Relaxed structures from a DFT study of an O vacancy holding one H in amorphous In-Ga-Zn oxide (In:Ga:Zn = 2:1:3)

They can include metastable forms and reference structures, such as a clean host or a free molecule. Learned potentials proposed many of the starting structures, and made any amorphous part.

A periodic cell (Ga12HIn24O89Zn36, charge +1), relaxed in r2SCAN:
162
Lattice="12.6884 0 0 0 12.6884 0 0 0 12.6884" pbc="T T T"
O 4.341 5.489 0.007
Ga 6.149 5.976 0.039
Zn 8.825 10.319 0.108
O 1.382 1.815 0.279
In 6.017 2.357 0.543
O 6.946 0.262 0.645
Ga 1.133 3.621 0.553
O 12.206 12.184 0.561
O 11.997 3.822 0.749
O 2.065 9.493 0.701
O 4.119 11.954 0.695
O 5.592 7.84 0.904
O 11.907 9.54 0.91
Zn 8.267 4.177 0.989
Zn 10.962 5.444 0.962
O 8.794 8.425 0.974
In 0.64 7.951 1.299
In 8.784 0.925 1.518
Zn 3.885 8.403 1.472
Ga 3.45 5.446 1.606
O 7.138 5.846 1.647
In 5.954 11.26 1.598
O 9.474 11.515 1.573
O 10.832 1.453 1.749
O 4.355 2.458 1.724
Ga 11.26 11.111 1.842
Zn 2.86 10.917 1.93
In 0.423 0.842 1.95
O 2.141 4.236 1.95
O 2.562 7.061 1.955
Zn 10.409 8.415 1.975
Zn 3.793 0.713 2.065
O 7.423 2.59 2.091
O 11.62 6.855 2.072
Zn 7.144 8.325 2.061
O 9.684 4.521 2.227
O 4.311 9.849 2.666
O 2.197 12.565 2.798
O 7.159 10.143 2.879
In 11.013 3.115 2.97
O 4.567 5.206 3.099
O 5.324 12.629 3.239
Ga 6.305 5.821 3.295
O 10.647 9.82 3.324
O 12.234 11.956 3.292
Zn 6.617 1.447 3.434
O 0.27 2.425 3.356
Zn 4.263 3.288 3.465
O 0.625 8.279 3.555
O 8.269 0.416 3.656
Zn 1.42 3.957 3.715
Zn 9.192 5.49 3.809
In 8.834 11.036 3.782
O 6.532 7.59 3.917
Zn 2.312 7.228 3.981
In 11.987 6.611 4.164
Zn 5.148 8.943 4.235
In 12.604 10.086 4.304
O 11.001 4.762 4.434
O 7.439 4.992 4.487
O 1.183 5.701 4.485
O 5.587 2.474 4.701
Zn 11.623 0.53 4.765
O 2.714 2.926 4.821
Zn 2.128 12.441 4.812
O 10.531 2.195 4.954
In 8.537 7.739 5.036
O 3.691 7.727 5.195
O 1.724 10.582 5.165
In 5.33 12.029 5.225
Zn 8.898 1.029 5.45
O 10.128 12.1 5.37
O 8.437 9.794 5.567
Zn 6.88 3.64 5.663
O 0.607 0.696 5.829
O 4.977 10.094 5.798
Ga 11.105 3.672 5.937
O 3.628 0.29 5.996
Ga 1.351 2.384 6.041
H 11.386 8.31 5.978
O 11.507 9.31 6.052
In 4.255 2.426 6.327
O 11.846 6.764 6.299
O 0.167 3.697 6.52
Zn 0.864 5.734 6.482
In 3.007 9.587 6.481
Zn 10.031 10.579 6.535
O 6.952 12.26 6.501
O 7.951 2.297 6.635
O 5.199 4.33 6.732
In 4.235 6.471 6.79
O 8.709 7.228 7.067
Zn 7.396 10.483 7.142
O 1.399 8.24 7.247
O 10.291 4.391 7.4
O 2.501 5.502 7.391
O 2.494 2.302 7.508
Zn 12.549 0.079 7.617
Ga 12.543 9.101 7.65
Zn 6.868 0.984 7.855
O 11.087 1.284 8.02
Zn 8.724 3.467 8.008
In 10.508 6.485 7.977
O 0.06 10.857 7.992
O 5.042 1.545 8.142
O 3.859 8.28 8.052
O 9.303 11.152 8.208
In 3.215 0.339 8.314
O 5.737 6.374 8.284
O 3.138 10.919 8.294
Zn 2.325 3.994 8.604
Ga 5.611 4.572 8.56
Zn 9.589 0.363 8.693
In 7.445 7.386 8.747
O 6.858 9.403 8.656
O 11.453 8.224 8.817
Ga 2.258 7.794 8.878
O 1.173 0.19 9.089
O 7.144 3.812 9.081
In 11.679 2.963 9.192
In 4.862 9.925 9.164
O 7.945 0.874 9.495
O 4.152 4.111 9.643
Ga 1.107 11.031 9.592
O 0.961 3.197 9.707
O 9.133 6.582 9.693
O 9.698 3.297 9.807
O 11.811 5.288 9.755
Zn 9.399 10.364 9.874
Zn 4.76 2.259 10.011
O 2.091 6.358 9.974
O 1.369 9.082 9.963
O 5.326 11.702 10.209
O 3.293 1.105 10.439
Zn 10.031 5.03 10.563
In 7.883 2.78 10.789
In 11.888 8.753 10.813
O 12.184 10.842 10.77
In 1.265 1.446 10.854
Ga 0.533 5.785 10.85
O 4.322 8.844 10.867
O 11.78 1.466 11.021
Zn 3.364 5.252 11.058
O 9.809 9.085 11.187
O 2.098 11.351 11.244
In 7.066 12.338 11.206
O 6.085 1.692 11.259
O 6.825 7.098 11.316
O 9.214 11.76 11.307
Zn 2.69 9.443 11.495
Zn 3.895 12.216 11.472
Zn 11.085 12.372 11.469
In 8.826 7.359 11.797
O 1.632 4.77 11.931
Zn 5.92 8.819 11.899
O 12.649 7.2 11.987
O 6.828 4.173 12.26
O 9.601 5.536 12.332
O 6.878 10.408 12.408
O 9.027 2.337 12.512
Zn 0.646 10.83 12.515
Zn 10.964 2.362 12.565

A periodic cell (Ga12HIn24O89Zn36, charge +1), relaxed in HSE06:
162
Lattice="12.6884 0 0 0 12.6884 0 0 0 12.6884" pbc="T T T"
O 4.348 5.489 0.008
Ga 6.155 5.971 0.043
Zn 8.808 10.325 0.133
O 1.381 1.815 0.284
In 6.03 2.357 0.537
O 6.954 0.259 0.647
Ga 1.139 3.62 0.552
O 12.213 12.189 0.587
O 2.067 9.478 0.7
O 4.135 11.941 0.7
O 12.01 3.83 0.759
O 5.59 7.83 0.903
Zn 8.262 4.171 0.994
Zn 10.954 5.447 0.955
O 8.808 8.428 0.959
O 11.925 9.556 0.958
In 0.637 7.956 1.307
In 8.782 0.931 1.52
Zn 3.881 8.391 1.466
Ga 3.454 5.448 1.601
O 7.139 5.839 1.646
In 5.965 11.262 1.598
O 9.489 11.534 1.574
O 4.393 2.432 1.738
O 10.82 1.459 1.767
O 2.164 4.22 1.942
Zn 2.88 10.906 1.927
Ga 11.264 11.125 1.87
In 0.439 0.839 1.957
O 2.554 7.052 1.953
Zn 7.146 8.335 2.043
Zn 10.407 8.429 1.993
Zn 3.812 0.691 2.075
O 7.426 2.577 2.081
O 11.622 6.863 2.069
O 9.693 4.508 2.214
O 4.317 9.829 2.66
O 7.193 10.158 2.842
O 2.2 12.555 2.793
In 11.021 3.119 2.971
O 4.576 5.21 3.085
O 0.269 2.421 3.339
Ga 6.309 5.83 3.291
O 10.643 9.843 3.34
O 12.25 11.955 3.309
O 5.333 12.603 3.255
Zn 6.602 1.439 3.424
Zn 4.271 3.297 3.462
O 0.621 8.282 3.552
O 8.268 0.424 3.652
Zn 1.428 3.952 3.702
Zn 9.185 5.479 3.795
In 8.831 11.058 3.778
O 6.538 7.598 3.898
Zn 2.309 7.221 3.982
In 11.992 6.612 4.149
Zn 5.126 8.916 4.235
In 12.61 10.081 4.304
O 11.007 4.774 4.411
O 7.431 4.991 4.478
O 1.174 5.699 4.473
O 5.576 2.467 4.703
Zn 11.623 0.544 4.763
O 2.705 2.931 4.827
Zn 2.112 12.43 4.817
O 10.541 2.221 4.953
In 8.547 7.777 4.994
O 3.686 7.698 5.213
O 1.71 10.574 5.189
In 5.31 12.02 5.239
Zn 8.908 1.062 5.428
O 10.124 12.125 5.371
O 8.44 9.82 5.545
Zn 6.857 3.645 5.659
O 0.599 0.706 5.839
O 4.952 10.088 5.766
Ga 11.095 3.706 5.933
O 3.62 0.297 5.981
Ga 1.344 2.39 6.043
H 11.422 8.321 5.974
O 11.526 9.321 6.052
In 4.244 2.414 6.32
O 11.845 6.792 6.266
O 0.159 3.708 6.491
Zn 0.855 5.712 6.466
In 3.018 9.588 6.49
Zn 10.037 10.588 6.514
O 6.909 12.252 6.518
O 7.947 2.302 6.629
O 5.175 4.313 6.739
In 4.206 6.465 6.819
O 8.69 7.291 7.025
Zn 7.413 10.492 7.142
O 10.215 4.471 7.325
O 1.411 8.268 7.257
O 2.478 5.506 7.418
O 2.487 2.289 7.501
Zn 12.561 0.094 7.631
Ga 12.553 9.114 7.65
Zn 6.86 0.995 7.854
In 10.464 6.523 7.904
Zn 8.729 3.472 8.003
O 0.018 10.863 8.034
O 11.097 1.286 8.076
O 5.025 1.54 8.134
O 3.858 8.273 8.065
O 3.22 10.933 8.246
O 9.302 11.136 8.201
In 3.214 0.332 8.313
O 5.746 6.354 8.259
Zn 2.325 3.968 8.609
Ga 5.609 4.557 8.557
O 6.844 9.394 8.641
Zn 9.581 0.345 8.688
In 7.433 7.394 8.694
O 11.482 8.186 8.795
Ga 2.255 7.806 8.883
O 1.185 0.17 9.107
O 7.135 3.791 9.081
In 4.872 9.935 9.165
In 11.685 2.905 9.311
O 7.945 0.873 9.497
O 4.155 4.103 9.645
O 9.115 6.601 9.638
Ga 1.036 11.04 9.644
O 0.978 3.14 9.72
O 9.698 3.315 9.793
O 11.843 5.237 9.795
Zn 9.393 10.366 9.882
Zn 4.765 2.243 10.01
O 2.095 6.39 10.001
O 1.356 9.102 9.955
O 5.35 11.691 10.232
O 3.303 1.083 10.437
Zn 10.035 5.073 10.515
In 7.891 2.778 10.784
In 11.878 8.724 10.783
O 12.154 10.814 10.807
In 1.292 1.418 10.877
Ga 0.543 5.793 10.867
O 4.32 8.884 10.869
O 11.795 1.45 11.063
Zn 3.368 5.254 11.057
O 9.822 9.054 11.159
In 7.068 12.344 11.219
O 6.099 1.698 11.265
O 6.83 7.093 11.332
O 2.068 11.357 11.265
O 9.203 11.748 11.31
Zn 2.67 9.445 11.484
Zn 3.897 12.19 11.471
Zn 11.074 12.36 11.52
In 8.819 7.364 11.785
O 1.639 4.767 11.933
Zn 5.915 8.811 11.903
O 12.665 7.224 11.986
O 6.835 4.165 12.264
O 9.621 5.565 12.299
O 6.872 10.407 12.418
O 9.03 2.318 12.498
Zn 0.623 10.801 12.546
Zn 10.966 2.367 12.6

A periodic cell (Ga12HIn24O89Zn36, charge +1), relaxed in r2SCAN:
162
Lattice="12.6884 0 0 0 12.6884 0 0 0 12.6884" pbc="T T T"
Ga 6.182 5.991 0.036
Zn 8.855 10.372 0.103
O 1.389 1.82 0.273
In 6.024 2.383 0.535
O 6.983 0.31 0.626
Ga 1.167 3.624 0.565
O 12.229 12.176 0.557
O 2.076 9.492 0.695
O 4.119 12.037 0.678
O 12.031 3.866 0.786
Zn 8.314 4.174 0.933
O 5.614 7.847 0.894
O 11.932 9.551 0.933
O 8.792 8.471 0.985
Zn 10.964 5.47 1.096
In 0.63 7.957 1.355
Zn 3.874 8.437 1.388
In 8.815 0.974 1.54
Ga 3.474 5.486 1.582
In 5.948 11.371 1.591
O 9.498 11.575 1.551
O 4.363 2.513 1.715
O 7.17 5.838 1.651
O 10.888 1.473 1.75
In 0.437 0.837 1.945
O 2.182 4.271 1.946
Zn 10.432 8.474 1.937
Zn 2.843 10.965 1.865
Ga 11.268 11.134 1.855
O 2.579 7.088 1.954
Zn 7.111 8.549 1.993
Zn 3.782 0.778 2.077
O 7.414 2.627 2.08
O 9.691 4.419 2.245
O 11.556 6.894 2.221
O 4.318 9.905 2.565
O 2.21 12.585 2.783
O 7.173 10.292 2.868
In 11.143 3.129 2.976
O 4.606 5.279 3.082
Ga 6.288 6.019 3.237
O 5.321 0.008 3.264
O 0.374 2.446 3.339
O 10.604 9.854 3.296
O 12.243 11.958 3.305
Zn 6.649 1.493 3.464
Zn 4.313 3.348 3.452
O 0.643 8.284 3.578
O 8.301 0.47 3.664
Zn 1.495 3.988 3.723
O 6.437 7.819 3.803
In 8.85 11.071 3.815
Zn 8.931 4.636 3.974
Zn 2.315 7.219 3.987
Zn 4.929 9.03 4.184
In 12.008 6.688 4.341
In 12.583 10.087 4.354
O 10.9 4.855 4.491
O 1.192 5.702 4.505
H 8.338 3.264 4.633
O 5.647 2.593 4.689
O 7.419 5.645 4.713
Zn 11.631 0.472 4.806
O 2.775 2.933 4.813
Zn 2.168 12.418 4.793
O 10.665 2.196 4.958
O 1.791 10.556 5.086
O 3.706 7.698 5.193
In 5.351 12.006 5.233
Zn 8.949 1.13 5.441
In 7.838 7.714 5.42
O 10.071 12.108 5.395
Zn 6.984 3.705 5.647
O 8.372 9.72 5.594
O 0.644 0.645 5.822
O 4.914 10.087 5.793
Ga 11.164 3.708 5.943
O 11.468 9.315 5.921
O 3.66 0.306 5.98
Ga 1.398 2.331 6.003
In 4.314 2.445 6.317
O 0.229 3.651 6.479
Zn 0.937 5.63 6.527
O 11.948 6.6 6.451
In 2.955 9.607 6.521
Zn 10.089 10.499 6.496
O 6.917 12.21 6.558
O 5.32 4.329 6.725
O 7.973 2.221 6.761
In 4.245 6.49 6.826
O 8.634 7.09 7.176
O 1.4 8.219 7.234
Zn 7.482 10.518 7.262
O 2.587 5.422 7.39
Ga 12.436 8.99 7.438
O 2.53 2.287 7.482
O 10.377 4.307 7.478
Zn 12.544 12.666 7.602
Zn 6.864 0.959 7.881
O 0.109 10.749 7.94
O 11.108 1.214 8.026
Zn 8.759 3.436 8.045
In 10.549 6.441 8.033
O 5.05 1.551 8.147
O 3.84 8.28 8.069
O 9.316 11.101 8.181
In 3.209 0.343 8.29
O 5.733 6.377 8.323
O 3.15 10.919 8.309
Zn 2.348 3.941 8.618
Ga 5.646 4.56 8.562
Zn 9.575 0.334 8.657
O 6.86 9.337 8.675
O 11.438 8.23 8.786
Ga 2.22 7.793 8.872
In 7.431 7.322 8.956
O 1.168 0.152 9.069
O 7.204 3.885 9.123
In 11.68 2.931 9.162
In 4.873 9.913 9.161
O 7.959 0.849 9.521
Ga 1.105 10.983 9.549
O 4.178 4.103 9.639
O 0.959 3.161 9.687
O 11.83 5.292 9.809
O 9.196 6.55 9.763
O 9.73 3.281 9.857
Zn 9.509 10.355 9.87
Zn 4.759 2.251 10.011
O 2.086 6.344 9.958
O 1.385 9.056 10.001
O 5.348 11.686 10.216
O 3.288 1.1 10.415
Zn 10.083 4.994 10.649
O 12.178 10.828 10.74
In 1.26 1.413 10.843
In 7.899 2.769 10.791
In 11.937 8.72 10.764
Ga 0.553 5.783 10.889
O 4.347 8.844 10.882
O 11.79 1.466 11.037
Zn 3.387 5.261 11.035
O 9.87 9.077 11.205
O 2.096 11.341 11.225
In 7.085 12.341 11.204
O 6.091 1.71 11.255
O 6.885 7.137 11.304
O 9.24 11.747 11.287
Zn 3.892 12.215 11.445
Zn 2.705 9.444 11.489
Zn 11.103 12.374 11.472
In 8.897 7.368 11.845
O 1.673 4.751 11.925
Zn 5.948 8.857 11.895
O 12.663 7.199 12.034
O 6.845 4.204 12.241
O 9.64 5.544 12.411
O 6.893 10.432 12.441
O 9.057 2.371 12.527
Zn 0.637 10.811 12.485
Zn 11.002 2.389 12.578
O 4.366 5.535 12.672

A periodic cell (Ga12HIn24O89Zn36, charge +1), relaxed in HSE06:
162
Lattice="12.6884 0 0 0 12.6884 0 0 0 12.6884" pbc="T T T"
Ga 6.189 5.99 0.032
Zn 8.837 10.381 0.129
O 1.388 1.82 0.28
In 6.038 2.386 0.533
O 6.99 0.306 0.628
Ga 1.173 3.623 0.565
O 12.239 12.179 0.584
O 2.077 9.48 0.694
O 4.137 12.022 0.686
O 12.044 3.869 0.796
Zn 8.318 4.171 0.925
O 5.614 7.84 0.882
O 8.808 8.47 0.966
O 11.951 9.564 0.973
Zn 10.955 5.467 1.081
In 0.633 7.959 1.358
Zn 3.873 8.425 1.383
In 8.813 0.976 1.541
Ga 3.481 5.484 1.576
O 7.174 5.844 1.642
In 5.96 11.371 1.593
O 9.516 11.589 1.552
O 4.4 2.485 1.731
O 10.876 1.474 1.766
O 2.209 4.253 1.937
Zn 10.442 8.488 1.935
Zn 2.862 10.955 1.866
Ga 11.274 11.143 1.883
In 0.449 0.835 1.953
O 2.575 7.078 1.95
Zn 7.116 8.548 1.969
Zn 3.802 0.755 2.088
O 7.421 2.616 2.069
O 9.7 4.409 2.233
O 11.561 6.896 2.206
O 4.322 9.884 2.559
O 7.205 10.293 2.829
O 2.211 12.576 2.779
In 11.139 3.124 2.981
O 4.622 5.282 3.065
Ga 6.298 6.026 3.227
O 0.365 2.441 3.322
O 10.596 9.861 3.307
O 12.257 11.949 3.325
O 5.332 12.667 3.282
Zn 6.638 1.485 3.451
Zn 4.322 3.356 3.451
O 0.638 8.278 3.574
O 8.296 0.467 3.653
Zn 1.504 3.972 3.708
O 6.439 7.824 3.789
In 8.847 11.08 3.809
Zn 8.936 4.65 3.962
Zn 2.315 7.21 3.988
Zn 4.912 9.009 4.181
In 12.024 6.66 4.306
In 12.585 10.07 4.357
O 10.911 4.847 4.466
O 1.195 5.69 4.489
H 8.336 3.262 4.622
O 5.637 2.579 4.691
O 7.436 5.668 4.692
Zn 11.624 0.478 4.805
O 2.767 2.931 4.819
Zn 2.148 12.406 4.798
O 10.668 2.211 4.961
O 1.775 10.547 5.112
O 3.708 7.67 5.206
In 5.329 12.003 5.251
Zn 8.95 1.153 5.417
In 7.824 7.737 5.39
O 10.057 12.122 5.385
Zn 6.973 3.69 5.645
O 8.36 9.732 5.575
O 0.633 0.654 5.832
O 4.895 10.084 5.766
Ga 11.152 3.728 5.946
O 11.482 9.358 5.941
O 3.65 0.314 5.969
Ga 1.391 2.334 6.007
In 4.304 2.435 6.312
O 11.938 6.613 6.401
O 0.22 3.656 6.457
Zn 0.922 5.618 6.511
In 2.966 9.614 6.532
Zn 10.075 10.516 6.482
O 6.872 12.199 6.58
O 5.301 4.309 6.728
O 7.975 2.216 6.76
In 4.215 6.49 6.854
O 8.608 7.145 7.144
O 1.407 8.25 7.245
Zn 7.483 10.517 7.26
O 10.306 4.386 7.416
O 2.56 5.434 7.415
Ga 12.449 9.02 7.447
O 2.526 2.277 7.477
Zn 12.56 0.002 7.62
Zn 6.856 0.966 7.885
Zn 8.763 3.439 8.043
In 10.51 6.479 7.955
O 0.084 10.768 7.986
O 11.115 1.224 8.078
O 5.034 1.548 8.142
O 3.837 8.278 8.081
O 9.31 11.096 8.184
In 3.211 0.343 8.296
O 5.745 6.36 8.295
O 3.223 10.938 8.27
Zn 2.349 3.92 8.62
Ga 5.643 4.547 8.555
Zn 9.566 0.326 8.655
O 6.843 9.331 8.671
O 11.468 8.194 8.767
In 7.418 7.33 8.928
Ga 2.215 7.81 8.88
O 1.183 0.145 9.092
O 7.191 3.86 9.123
In 4.88 9.928 9.165
In 11.687 2.88 9.273
O 7.957 0.85 9.531
O 4.181 4.1 9.638
Ga 1.048 10.999 9.601
O 0.975 3.116 9.7
O 9.185 6.572 9.711
O 9.728 3.294 9.846
O 11.86 5.245 9.84
Zn 9.504 10.365 9.883
Zn 4.766 2.241 10.014
O 2.089 6.379 9.986
O 1.373 9.076 9.998
O 5.37 11.68 10.239
O 3.298 1.086 10.419
Zn 10.083 5.035 10.6
In 11.931 8.698 10.738
In 7.905 2.768 10.789
O 12.155 10.807 10.777
In 1.286 1.397 10.868
Ga 0.562 5.79 10.903
O 4.345 8.882 10.882
Zn 3.389 5.264 11.033
O 11.805 1.456 11.074
O 9.884 9.049 11.175
O 2.075 11.35 11.246
In 7.088 12.349 11.217
O 6.103 1.718 11.265
O 6.893 7.135 11.301
O 9.232 11.74 11.297
Zn 3.897 12.2 11.45
Zn 2.688 9.447 11.482
Zn 11.097 12.366 11.522
In 8.893 7.374 11.828
O 1.677 4.751 11.93
Zn 5.948 8.853 11.89
O 12.675 7.22 12.029
O 6.849 4.201 12.244
O 9.649 5.566 12.379
O 6.888 10.432 12.449
O 9.058 2.361 12.516
Zn 0.62 10.787 12.514
Zn 11.004 2.393 12.61
O 4.374 5.535 12.671
